Relaxed structures from a DFT study of these cases, among others:
- tricarbonyl(trimethylenemethane)ruthenium adsorbed on a full inhibitor layer of thiophene (bound by thiophene → C4H4S*; 2.5 per nm²) on bare Ru(0001)
- the reaction Ru(tmm)(CO)3 → Ru(tmm)(CO)2* + CO* (Ru(tmm)(CO)3 = tricarbonyl(trimethylenemethane)ruthenium) at a full inhibitor layer of thiophene (bound by thiophene → C4H4S*; 2.5 per nm²) on bare Ru(0001)
- the reaction [C4H4S]* + Ru(tmm)(CO)3 → [C4H4S]Ru(tmm)(CO)2* + CO (Ru(tmm)(CO)3 = tricarbonyl(trimethylenemethane)ruthenium) at a full inhibitor layer of thiophene (bound by thiophene → C4H4S*; 2.5 per nm²) on bare Ru(0001)
- the reaction Ru(tmm)(CO)3 → C7H5O3Ru* + H* (by C-H scission; Ru(tmm)(CO)3 = tricarbonyl(trimethylenemethane)ruthenium) at a full inhibitor layer of thiophene (bound by thiophene → C4H4S*; 2.5 per nm²) on bare Ru(0001)
- tricarbonyl(trimethylenemethane)ruthenium adsorbed on a full inhibitor layer of thiophene (bound by thiophene → C4H4S*; 2.5 per nm²), less one molecule per cell, on bare Ru(0001)
- the reaction Ru(tmm)(CO)3 → C7H5O3Ru* + H* (by C-H scission; Ru(tmm)(CO)3 = tricarbonyl(trimethylenemethane)ruthenium) at a full inhibitor layer of thiophene (bound by thiophene → C4H4S*; 2.5 per nm²), less one molecule per cell, on bare Ru(0001)
- the reaction Ru(tmm)(CO)3 → Ru(tmm)(CO)3* (between the inhibitors; Ru(tmm)(CO)3 = tricarbonyl(trimethylenemethane)ruthenium) at a full inhibitor layer of thiophene (bound by thiophene → C4H4S*; 2.5 per nm²), less one molecule per cell, on bare Ru(0001)
- the reaction [C4H4S]* + Ru(tmm)(CO)3 → [C4H4S]Ru(tmm)(CO)2* + CO (Ru(tmm)(CO)3 = tricarbonyl(trimethylenemethane)ruthenium) at a full inhibitor layer of thiophene (bound by thiophene → C4H4S*; 2.5 per nm²), less one molecule per cell, on bare Ru(0001)

They can include metastable forms and reference structures, such as a clean host or a free molecule. Learned potentials proposed many of the starting structures, and made any amorphous part.

A slab (C23H22O3Ru101S4), relaxed in r2SCAN+rVV10 with the first 50 atoms held:
153
Lattice="13.485 0 0 -6.7425 11.6784 0 0 0 27.5" pbc="T T F"
Ru 0 1.557 6
Ru 2.697 1.557 6
Ru 5.394 1.557 6
Ru 8.091 1.557 6
Ru 10.788 1.557 6
Ru -1.349 3.893 6
Ru 1.348 3.893 6
Ru 4.045 3.893 6
Ru 6.742 3.893 6
Ru 9.439 3.893 6
Ru -2.697 6.229 6
Ru 0 6.229 6
Ru 2.697 6.229 6
Ru 5.394 6.229 6
Ru 8.091 6.229 6
Ru -4.046 8.564 6
Ru -1.349 8.564 6
Ru 1.348 8.564 6
Ru 4.045 8.564 6
Ru 6.742 8.564 6
Ru -5.394 10.9 6
Ru -2.697 10.9 6
Ru 0 10.9 6
Ru 2.697 10.9 6
Ru 5.394 10.9 6
Ru 1.348 0.779 8.126
Ru 4.045 0.779 8.126
Ru 6.742 0.779 8.126
Ru 9.439 0.779 8.126
Ru 12.136 0.779 8.126
Ru 0 3.114 8.126
Ru 2.697 3.114 8.126
Ru 5.394 3.114 8.126
Ru 8.091 3.114 8.126
Ru 10.788 3.114 8.126
Ru -1.349 5.45 8.126
Ru 1.348 5.45 8.126
Ru 4.045 5.45 8.126
Ru 6.742 5.45 8.126
Ru 9.439 5.45 8.126
Ru -2.697 7.786 8.126
Ru 0 7.786 8.126
Ru 2.697 7.786 8.126
Ru 5.394 7.786 8.126
Ru 8.091 7.786 8.126
Ru -4.046 10.121 8.126
Ru -1.349 10.121 8.126
Ru 1.348 10.121 8.126
Ru 4.045 10.121 8.126
Ru 6.742 10.121 8.126
Ru 5.394 1.542 10.241
Ru 2.699 1.571 10.208
Ru 8.101 1.551 10.247
Ru -1.349 3.906 10.217
Ru 4.034 3.879 10.24
Ru 6.742 3.888 10.246
Ru -0.008 6.218 10.248
Ru 5.396 6.232 10.227
Ru 8.089 6.244 10.21
Ru 1.36 8.569 10.221
Ru 4.047 8.57 10.247
Ru -2.69 10.9 10.23
Ru -0.003 10.901 10.222
Ru 5.377 10.901 10.208
Ru -0.002 1.57 10.272
Ru 10.787 1.554 10.267
Ru 1.357 3.872 10.289
Ru 9.432 3.902 10.258
Ru -2.694 6.226 10.282
Ru 2.696 6.217 10.25
Ru -4.06 8.549 10.252
Ru -1.36 8.564 10.25
Ru 6.744 8.56 10.26
Ru -5.398 10.909 10.258
Ru 2.712 10.9 10.255
Ru 4.104 0.713 12.343
Ru 1.362 0.789 12.315
Ru 6.766 0.759 12.276
Ru 12.139 0.797 12.346
Ru 5.482 3.077 12.334
Ru 8.111 3.081 12.273
Ru 10.761 3.136 12.3
Ru 6.721 5.433 12.283
Ru 1.386 5.451 12.343
Ru 4.076 5.48 12.318
Ru 0.012 7.809 12.294
Ru 2.729 7.758 12.266
Ru 5.35 7.761 12.282
Ru -4.05 10.102 12.295
Ru -1.314 10.125 12.27
Ru 1.341 10.099 12.294
Ru 6.732 10.148 12.292
Ru 0.001 3.083 12.39
Ru 9.425 5.434 12.377
Ru -2.691 7.812 12.366
Ru 9.401 0.826 12.478
Ru 2.752 3.157 12.525
Ru -1.321 5.532 12.482
Ru 8.047 7.869 12.468
Ru 3.994 10.05 12.48
C -1.386 3.953 13.74
C 7.978 6.256 13.702
C 2.764 1.542 13.766
C 5.312 10.911 13.761
H 11.082 3.537 14.12
H 6.954 5.784 14.073
H 1.784 1.054 14.168
H 6.243 10.389 14.183
S 3.865 4.314 14.307
S -0.332 6.74 14.288
S -4.607 9.087 14.3
S 2.493 10.003 14.292
C 9.177 0.093 14.513
C 11.717 0.416 14.48
C 3.921 1.093 14.478
C 5.135 1.861 14.525
C 5.285 3.275 14.457
C 1.077 5.692 14.499
C -3.162 8.059 14.524
C 10.349 0.884 14.599
C -0.294 3.537 14.558
C 9.048 5.854 14.555
C 0.871 4.313 14.751
C -3.315 6.676 14.786
H 6.003 1.323 14.905
H 6.091 8.15 14.879
H 8.292 0.434 15.042
H 6.145 3.711 14.957
H 1.924 6.155 14.999
H -2.344 8.555 15.042
H 3.874 0.193 15.086
H 10.225 1.841 15.097
H 8.961 4.945 15.145
H 12.441 0.832 15.176
H -0.379 2.643 15.168
H 4.288 7.994 15.244
H 1.672 3.806 15.272
H -2.497 6.204 15.315
C 5.309 7.926 15.6
H 7.749 7.384 16.521
C 5.61 7.063 16.698
O -5.975 11.198 16.691
C 6.814 10.346 17.015
C 6.941 7.177 17.212
H 3.547 7.003 17.359
Ru 5.622 8.959 17.573
C 4.068 10.074 17.561
O 3.134 10.736 17.565
C 4.58 6.969 17.684
H 7.2 6.636 18.114
H 4.776 6.424 18.599
C 5.982 9.121 19.442
O 6.202 9.177 20.563

A slab (C23H22O3Ru101S4), relaxed in r2SCAN+rVV10 with the first 50 atoms held:
153
Lattice="13.485 0 0 -6.7425 11.6784 0 0 0 27.5" pbc="T T F"
Ru 0 1.557 6
Ru 2.697 1.557 6
Ru 5.394 1.557 6
Ru 8.091 1.557 6
Ru 10.788 1.557 6
Ru -1.349 3.893 6
Ru 1.348 3.893 6
Ru 4.045 3.893 6
Ru 6.742 3.893 6
Ru 9.439 3.893 6
Ru -2.697 6.229 6
Ru 0 6.229 6
Ru 2.697 6.229 6
Ru 5.394 6.229 6
Ru 8.091 6.229 6
Ru -4.046 8.564 6
Ru -1.349 8.564 6
Ru 1.348 8.564 6
Ru 4.045 8.564 6
Ru 6.742 8.564 6
Ru -5.394 10.9 6
Ru -2.697 10.9 6
Ru 0 10.9 6
Ru 2.697 10.9 6
Ru 5.394 10.9 6
Ru 1.348 0.779 8.126
Ru 4.045 0.779 8.126
Ru 6.742 0.779 8.126
Ru 9.439 0.779 8.126
Ru 12.136 0.779 8.126
Ru 0 3.114 8.126
Ru 2.697 3.114 8.126
Ru 5.394 3.114 8.126
Ru 8.091 3.114 8.126
Ru 10.788 3.114 8.126
Ru -1.349 5.45 8.126
Ru 1.348 5.45 8.126
Ru 4.045 5.45 8.126
Ru 6.742 5.45 8.126
Ru 9.439 5.45 8.126
Ru -2.697 7.786 8.126
Ru 0 7.786 8.126
Ru 2.697 7.786 8.126
Ru 5.394 7.786 8.126
Ru 8.091 7.786 8.126
Ru -4.046 10.121 8.126
Ru -1.349 10.121 8.126
Ru 1.348 10.121 8.126
Ru 4.045 10.121 8.126
Ru 6.742 10.121 8.126
Ru 5.393 1.54 10.242
Ru 2.699 1.569 10.208
Ru 8.099 1.551 10.248
Ru -1.348 3.905 10.218
Ru 4.033 3.88 10.246
Ru 6.746 3.886 10.243
Ru -0.008 6.216 10.248
Ru 2.702 6.224 10.244
Ru 5.4 6.224 10.214
Ru 8.082 6.245 10.208
Ru 1.358 8.566 10.227
Ru 4.036 8.571 10.236
Ru -2.69 10.899 10.23
Ru -0.004 10.901 10.221
Ru 5.377 10.892 10.205
Ru 0 1.571 10.267
Ru 10.785 1.558 10.264
Ru 1.354 3.87 10.285
Ru 9.434 3.898 10.256
Ru -2.691 6.225 10.281
Ru -4.061 8.545 10.259
Ru -1.361 8.562 10.253
Ru 6.746 8.564 10.251
Ru -5.399 10.907 10.258
Ru 2.716 10.904 10.259
Ru 4.101 0.711 12.345
Ru 1.356 0.782 12.31
Ru 6.767 0.758 12.276
Ru 12.14 0.801 12.338
Ru 5.482 3.076 12.326
Ru 8.11 3.085 12.273
Ru 10.763 3.136 12.299
Ru 4.069 5.44 12.302
Ru 6.731 5.433 12.276
Ru 1.389 5.452 12.34
Ru 0.016 7.805 12.293
Ru 2.706 7.758 12.267
Ru -4.05 10.103 12.295
Ru -1.316 10.123 12.27
Ru 1.338 10.102 12.294
Ru 6.726 10.148 12.285
Ru 0.002 3.082 12.387
Ru 9.43 5.429 12.371
Ru -2.688 7.809 12.371
Ru 5.355 7.76 12.422
Ru 9.398 0.83 12.477
Ru 2.751 3.152 12.525
Ru -1.319 5.53 12.484
Ru 8.066 7.863 12.465
Ru 3.977 10.08 12.472
C -1.378 3.951 13.743
C 8.015 6.249 13.704
C 2.748 1.535 13.766
C 5.29 10.945 13.76
H 11.095 3.534 14.126
H 7.005 5.76 14.074
H 1.769 1.05 14.169
C 5.225 7.84 14.243
H 6.199 10.407 14.194
S 3.872 4.292 14.307
S -0.326 6.737 14.287
S -4.611 9.089 14.294
S 2.488 10.005 14.296
C 9.153 0.093 14.515
C 11.687 0.448 14.474
C 3.899 1.077 14.482
C 5.121 1.83 14.524
C 5.286 3.243 14.452
C 1.084 5.692 14.503
C -3.158 8.081 14.537
C 10.313 0.902 14.592
C -0.282 3.535 14.557
C 9.086 5.86 14.556
C 0.879 4.315 14.756
C -3.292 6.7 14.8
H 5.983 1.285 14.906
H 8.261 0.43 15.032
H 6.145 3.67 14.959
H 1.929 6.159 15.004
H 3.841 0.179 15.091
H 10.177 1.858 15.09
H -2.348 8.59 15.054
H 12.403 0.857 15.181
H -0.363 2.641 15.167
H 9.002 4.961 15.162
H 1.679 3.807 15.281
H -2.476 6.244 15.346
O 5.164 7.923 15.412
O -5.958 11.4 16.461
C 6.953 10.414 16.663
H 3.256 9.625 17.165
Ru 6.01 8.917 17.273
C 7.539 7.822 17.416
O 8.491 7.195 17.584
C 4.088 9.982 17.763
H 4.184 11.057 17.863
H 3.764 7.321 17.983
C 4.578 7.739 18.563
C 4.62 9.144 18.785
H 5.055 7.08 19.277
C 5.893 9.604 19.3
H 6.043 10.67 19.426
H 6.415 8.978 20.014

A slab (C23H22O3Ru101S4), relaxed in r2SCAN+rVV10 with the first 50 atoms held:
153
Lattice="13.485 0 0 -6.7425 11.6784 0 0 0 27.5" pbc="T T F"
Ru 0 1.557 6
Ru 2.697 1.557 6
Ru 5.394 1.557 6
Ru 8.091 1.557 6
Ru 10.788 1.557 6
Ru -1.349 3.893 6
Ru 1.348 3.893 6
Ru 4.045 3.893 6
Ru 6.742 3.893 6
Ru 9.439 3.893 6
Ru -2.697 6.229 6
Ru 0 6.229 6
Ru 2.697 6.229 6
Ru 5.394 6.229 6
Ru 8.091 6.229 6
Ru -4.046 8.564 6
Ru -1.349 8.564 6
Ru 1.348 8.564 6
Ru 4.045 8.564 6
Ru 6.742 8.564 6
Ru -5.394 10.9 6
Ru -2.697 10.9 6
Ru 0 10.9 6
Ru 2.697 10.9 6
Ru 5.394 10.9 6
Ru 1.348 0.779 8.126
Ru 4.045 0.779 8.126
Ru 6.742 0.779 8.126
Ru 9.439 0.779 8.126
Ru 12.136 0.779 8.126
Ru 0 3.114 8.126
Ru 2.697 3.114 8.126
Ru 5.394 3.114 8.126
Ru 8.091 3.114 8.126
Ru 10.788 3.114 8.126
Ru -1.349 5.45 8.126
Ru 1.348 5.45 8.126
Ru 4.045 5.45 8.126
Ru 6.742 5.45 8.126
Ru 9.439 5.45 8.126
Ru -2.697 7.786 8.126
Ru 0 7.786 8.126
Ru 2.697 7.786 8.126
Ru 5.394 7.786 8.126
Ru 8.091 7.786 8.126
Ru -4.046 10.121 8.126
Ru -1.349 10.121 8.126
Ru 1.348 10.121 8.126
Ru 4.045 10.121 8.126
Ru 6.742 10.121 8.126
Ru 5.393 1.538 10.241
Ru 2.699 1.567 10.206
Ru 8.098 1.552 10.245
Ru -1.348 3.905 10.219
Ru 4.033 3.88 10.242
Ru 6.747 3.887 10.241
Ru -0.009 6.216 10.246
Ru 2.702 6.224 10.244
Ru 5.4 6.227 10.216
Ru 8.083 6.25 10.215
Ru -1.356 8.565 10.241
Ru 1.358 8.566 10.225
Ru 4.036 8.572 10.237
Ru -2.697 10.896 10.243
Ru -0.005 10.902 10.22
Ru 5.379 10.893 10.206
Ru 0.001 1.57 10.267
Ru 10.784 1.559 10.262
Ru 1.353 3.869 10.284
Ru 9.433 3.901 10.259
Ru -2.692 6.218 10.275
Ru -4.067 8.546 10.258
Ru 6.75 8.568 10.259
Ru -5.399 10.904 10.262
Ru 2.715 10.903 10.258
Ru 4.108 0.711 12.348
Ru 1.358 0.78 12.31
Ru 6.768 0.758 12.274
Ru 12.135 0.804 12.334
Ru 5.482 3.075 12.316
Ru 8.108 3.084 12.272
Ru 10.763 3.136 12.298
Ru 1.389 5.449 12.338
Ru 4.07 5.438 12.3
Ru 6.725 5.428 12.273
Ru -2.683 7.8 12.331
Ru 0.016 7.803 12.289
Ru 2.701 7.757 12.264
Ru -4.05 10.097 12.318
Ru -1.315 10.117 12.27
Ru 1.337 10.099 12.292
Ru 6.722 10.149 12.292
Ru 0.003 3.08 12.389
Ru 9.426 5.429 12.389
Ru 5.355 7.758 12.397
Ru 9.393 0.829 12.471
Ru 2.751 3.153 12.514
Ru -1.314 5.526 12.486
Ru 8.056 7.864 12.5
Ru 3.974 10.077 12.468
C 2.749 1.539 13.748
C -1.371 3.945 13.746
C 7.979 6.241 13.72
C 5.279 10.952 13.752
H 1.758 1.061 14.137
H 11.101 3.528 14.128
H 6.967 5.754 14.078
C 5.065 7.63 14.236
H 6.201 10.42 14.177
S 3.883 4.271 14.295
S -0.3 6.732 14.285
S 2.485 9.989 14.296
C 5.291 3.211 14.446
C -3.087 7.975 14.443
S -4.519 9.04 14.352
C 9.127 0.076 14.504
C 11.657 0.456 14.462
C 3.882 1.068 14.485
C 5.108 1.802 14.545
C 1.103 5.683 14.505
C 10.278 0.896 14.582
C -0.275 3.53 14.559
C 9.043 5.816 14.564
C -3.279 6.587 14.723
C 0.89 4.306 14.754
H 5.958 1.248 14.942
H 8.23 0.402 15.019
H 6.151 3.636 14.955
H 1.949 6.144 15.009
H -2.261 8.438 14.978
H 3.804 0.16 15.076
H 10.136 1.85 15.082
H 12.352 0.886 15.176
H -0.36 2.642 15.178
H 8.939 4.923 15.175
H 1.689 3.796 15.277
H -2.47 6.102 15.252
O 4.889 7.538 15.376
H 0.642 0.231 15.633
H 5.805 9.992 16.097
C 1.121 0.027 16.582
Ru -4.872 9.601 16.713
H 1.805 0.786 16.945
C -3.043 9.995 16.93
C 6.378 9.824 16.998
O -1.951 10.293 17.148
C 8.705 7.805 17.292
C 7.19 10.867 17.527
O 8.73 6.744 17.736
H 5.963 9.091 17.679
C -5.474 10.471 18.637
H -4.756 11.178 19.034
H 7.618 9.749 19.342

A slab (C23H22O3Ru101S4), relaxed in r2SCAN+rVV10 with the first 50 atoms held:
153
Lattice="13.485 0 0 -6.7425 11.6784 0 0 0 27.5" pbc="T T F"
Ru 0 1.557 6
Ru 2.697 1.557 6
Ru 5.394 1.557 6
Ru 8.091 1.557 6
Ru 10.788 1.557 6
Ru -1.349 3.893 6
Ru 1.348 3.893 6
Ru 4.045 3.893 6
Ru 6.742 3.893 6
Ru 9.439 3.893 6
Ru -2.697 6.229 6
Ru 0 6.229 6
Ru 2.697 6.229 6
Ru 5.394 6.229 6
Ru 8.091 6.229 6
Ru -4.046 8.564 6
Ru -1.349 8.564 6
Ru 1.348 8.564 6
Ru 4.045 8.564 6
Ru 6.742 8.564 6
Ru -5.394 10.9 6
Ru -2.697 10.9 6
Ru 0 10.9 6
Ru 2.697 10.9 6
Ru 5.394 10.9 6
Ru 1.348 0.779 8.126
Ru 4.045 0.779 8.126
Ru 6.742 0.779 8.126
Ru 9.439 0.779 8.126
Ru 12.136 0.779 8.126
Ru 0 3.114 8.126
Ru 2.697 3.114 8.126
Ru 5.394 3.114 8.126
Ru 8.091 3.114 8.126
Ru 10.788 3.114 8.126
Ru -1.349 5.45 8.126
Ru 1.348 5.45 8.126
Ru 4.045 5.45 8.126
Ru 6.742 5.45 8.126
Ru 9.439 5.45 8.126
Ru -2.697 7.786 8.126
Ru 0 7.786 8.126
Ru 2.697 7.786 8.126
Ru 5.394 7.786 8.126
Ru 8.091 7.786 8.126
Ru -4.046 10.121 8.126
Ru -1.349 10.121 8.126
Ru 1.348 10.121 8.126
Ru 4.045 10.121 8.126
Ru 6.742 10.121 8.126
Ru 5.387 1.542 10.243
Ru 2.697 1.563 10.214
Ru 8.095 1.552 10.243
Ru -1.35 3.903 10.214
Ru 4.018 3.883 10.232
Ru 6.739 3.894 10.229
Ru 9.433 3.9 10.248
Ru -0.008 6.219 10.24
Ru 2.717 6.2 10.248
Ru 5.388 6.225 10.24
Ru 8.089 6.247 10.207
Ru 1.349 8.57 10.231
Ru 4.055 8.584 10.237
Ru 6.755 8.569 10.249
Ru -2.691 10.902 10.237
Ru -0.008 10.903 10.221
Ru 5.375 10.896 10.203
Ru -0.001 1.57 10.261
Ru 10.783 1.558 10.256
Ru 1.363 3.861 10.29
Ru -2.689 6.224 10.274
Ru -4.06 8.548 10.253
Ru -1.356 8.56 10.254
Ru -5.396 10.899 10.253
Ru 2.706 10.905 10.251
Ru 1.337 0.754 12.304
Ru 6.756 0.765 12.275
Ru 12.132 0.803 12.327
Ru 5.458 3.087 12.275
Ru 8.092 3.091 12.259
Ru 10.749 3.13 12.287
Ru 1.378 5.421 12.311
Ru 6.74 5.417 12.276
Ru 5.298 7.749 12.334
Ru 0.013 7.801 12.306
Ru 2.723 7.763 12.266
Ru -4.042 10.089 12.306
Ru -1.309 10.106 12.271
Ru 1.324 10.109 12.296
Ru 6.72 10.16 12.307
Ru 4.108 0.696 12.393
Ru -0.005 3.075 12.394
Ru 9.44 5.424 12.363
Ru -2.682 7.792 12.357
Ru 9.39 0.841 12.464
Ru 2.727 3.112 12.536
Ru -1.313 5.52 12.483
Ru 4.084 5.5 12.509
Ru 8.076 7.836 12.521
Ru 3.965 10.106 12.464
H 6.569 8.43 13.338
C -1.42 3.942 13.739
C 8.041 6.187 13.707
C 2.675 1.478 13.766
C 5.268 10.956 13.753
C 4.163 7.201 13.957
H 3.043 7.587 14.037
H 1.651 1.027 14.136
H 11.03 3.567 14.105
H 7.039 5.646 14.058
H 6.196 10.428 14.175
S 3.931 4.058 14.313
S -0.247 6.654 14.29
S -4.495 9.043 14.326
S 2.477 10.095 14.297
C 5.325 2.955 14.384
C 1.119 5.53 14.443
C 9.153 0.171 14.514
C 11.689 0.46 14.472
C 3.76 0.935 14.527
C 5.043 1.547 14.527
C -3.072 7.999 14.54
C 10.331 0.953 14.587
C -0.36 3.47 14.567
C 9.109 5.802 14.568
C 0.849 4.164 14.727
C -3.251 6.62 14.802
H 5.85 0.948 14.947
H 6.178 3.335 14.941
H 1.988 5.931 14.946
H 8.272 0.526 15.038
H -2.235 8.474 15.046
H 3.62 0.014 15.085
H 10.22 1.914 15.08
H 9.034 4.883 15.145
H 12.417 0.848 15.178
H -0.496 2.579 15.167
H 1.627 3.631 15.259
H -2.437 6.138 15.329
H 6.618 7.113 15.301
C 4.444 7.023 15.365
C 5.762 6.945 15.936
H 2.422 7.404 16.124
C 3.433 7.121 16.4
C 6.297 10.012 16.632
Ru 4.824 8.777 16.728
O 7.166 10.763 16.711
H 5.917 6.246 16.754
H 3.492 6.413 17.222
C 3.548 10.136 17.198
O 2.804 10.919 17.588
C 5.182 8.251 18.472
O 5.405 7.914 19.547

A slab (C23H22O3Ru101S4), relaxed in r2SCAN+rVV10 with the first 50 atoms held:
153
Lattice="13.485 0 0 -6.7425 11.6784 0 0 0 27.5" pbc="T T F"
Ru 0 1.557 6
Ru 2.697 1.557 6
Ru 5.394 1.557 6
Ru 8.091 1.557 6
Ru 10.788 1.557 6
Ru -1.349 3.893 6
Ru 1.348 3.893 6
Ru 4.045 3.893 6
Ru 6.742 3.893 6
Ru 9.439 3.893 6
Ru -2.697 6.229 6
Ru 0 6.229 6
Ru 2.697 6.229 6
Ru 5.394 6.229 6
Ru 8.091 6.229 6
Ru -4.046 8.564 6
Ru -1.349 8.564 6
Ru 1.348 8.564 6
Ru 4.045 8.564 6
Ru 6.742 8.564 6
Ru -5.394 10.9 6
Ru -2.697 10.9 6
Ru 0 10.9 6
Ru 2.697 10.9 6
Ru 5.394 10.9 6
Ru 1.348 0.779 8.126
Ru 4.045 0.779 8.126
Ru 6.742 0.779 8.126
Ru 9.439 0.779 8.126
Ru 12.136 0.779 8.126
Ru 0 3.114 8.126
Ru 2.697 3.114 8.126
Ru 5.394 3.114 8.126
Ru 8.091 3.114 8.126
Ru 10.788 3.114 8.126
Ru -1.349 5.45 8.126
Ru 1.348 5.45 8.126
Ru 4.045 5.45 8.126
Ru 6.742 5.45 8.126
Ru 9.439 5.45 8.126
Ru -2.697 7.786 8.126
Ru 0 7.786 8.126
Ru 2.697 7.786 8.126
Ru 5.394 7.786 8.126
Ru 8.091 7.786 8.126
Ru -4.046 10.121 8.126
Ru -1.349 10.121 8.126
Ru 1.348 10.121 8.126
Ru 4.045 10.121 8.126
Ru 6.742 10.121 8.126
Ru 5.386 1.543 10.244
Ru 2.697 1.563 10.214
Ru 8.095 1.552 10.242
Ru -1.35 3.903 10.215
Ru 4.018 3.884 10.233
Ru 6.74 3.894 10.228
Ru 9.433 3.9 10.249
Ru -0.008 6.218 10.242
Ru 5.389 6.225 10.24
Ru 8.089 6.247 10.207
Ru 1.349 8.569 10.232
Ru 4.055 8.584 10.238
Ru 6.755 8.569 10.249
Ru -2.691 10.901 10.238
Ru -0.008 10.903 10.221
Ru 5.375 10.896 10.202
Ru -0.001 1.57 10.26
Ru 10.782 1.559 10.255
Ru 1.363 3.862 10.29
Ru -2.689 6.224 10.274
Ru 2.716 6.2 10.251
Ru -4.059 8.548 10.253
Ru -1.355 8.56 10.254
Ru -5.396 10.899 10.253
Ru 2.707 10.905 10.25
Ru 1.336 0.754 12.304
Ru 6.757 0.764 12.272
Ru 12.132 0.803 12.326
Ru 5.457 3.087 12.275
Ru 8.092 3.09 12.258
Ru 10.749 3.131 12.287
Ru 1.378 5.421 12.316
Ru 6.739 5.417 12.277
Ru 0.013 7.801 12.306
Ru 2.723 7.763 12.267
Ru 5.297 7.75 12.333
Ru -4.042 10.09 12.306
Ru -1.308 10.105 12.27
Ru 1.323 10.109 12.295
Ru 6.719 10.162 12.308
Ru 4.109 0.695 12.4
Ru -0.006 3.075 12.392
Ru 9.439 5.424 12.362
Ru -2.682 7.793 12.357
Ru 9.39 0.843 12.467
Ru 2.725 3.112 12.534
Ru -1.314 5.521 12.484
Ru 4.085 5.502 12.505
Ru 8.077 7.837 12.519
Ru 3.964 10.106 12.463
H 6.568 8.444 13.331
C -1.418 3.942 13.741
C 8.038 6.188 13.706
C 2.669 1.479 13.766
C 5.264 10.959 13.753
C 4.168 7.21 13.961
H 3.048 7.59 14.043
H 1.641 1.03 14.132
H 11.034 3.567 14.109
H 7.034 5.648 14.058
H 6.19 10.431 14.177
S 3.936 4.057 14.309
S -0.252 6.658 14.291
S -4.497 9.043 14.326
S 2.475 10.094 14.295
C 5.325 2.948 14.384
C 1.117 5.542 14.449
C 9.147 0.169 14.514
C 11.683 0.464 14.47
C 3.749 0.936 14.532
C 5.036 1.539 14.525
C -3.074 7.999 14.539
C 10.323 0.955 14.585
C -0.353 3.471 14.56
C 9.106 5.801 14.565
C 0.856 4.172 14.715
C -3.254 6.619 14.799
H 5.84 0.937 14.947
H 6.175 3.325 14.948
H 8.265 0.522 15.038
H 1.981 5.945 14.959
H -2.239 8.472 15.048
H 3.603 0.02 15.097
H 10.21 1.916 15.078
H 9.03 4.883 15.143
H 12.41 0.854 15.176
H -0.482 2.585 15.17
H 1.639 3.639 15.24
H -2.439 6.136 15.325
H 6.629 7.145 15.293
C 4.457 7.027 15.367
C 5.779 6.962 15.932
H 2.436 7.381 16.141
C 3.452 7.107 16.408
C 6.285 10.023 16.632
H 5.946 6.259 16.743
Ru 4.822 8.776 16.736
O 7.147 10.781 16.702
H 3.522 6.392 17.223
C 3.517 10.109 17.208
O 2.754 10.877 17.592
C 5.19 8.251 18.48
O 5.422 7.91 19.551
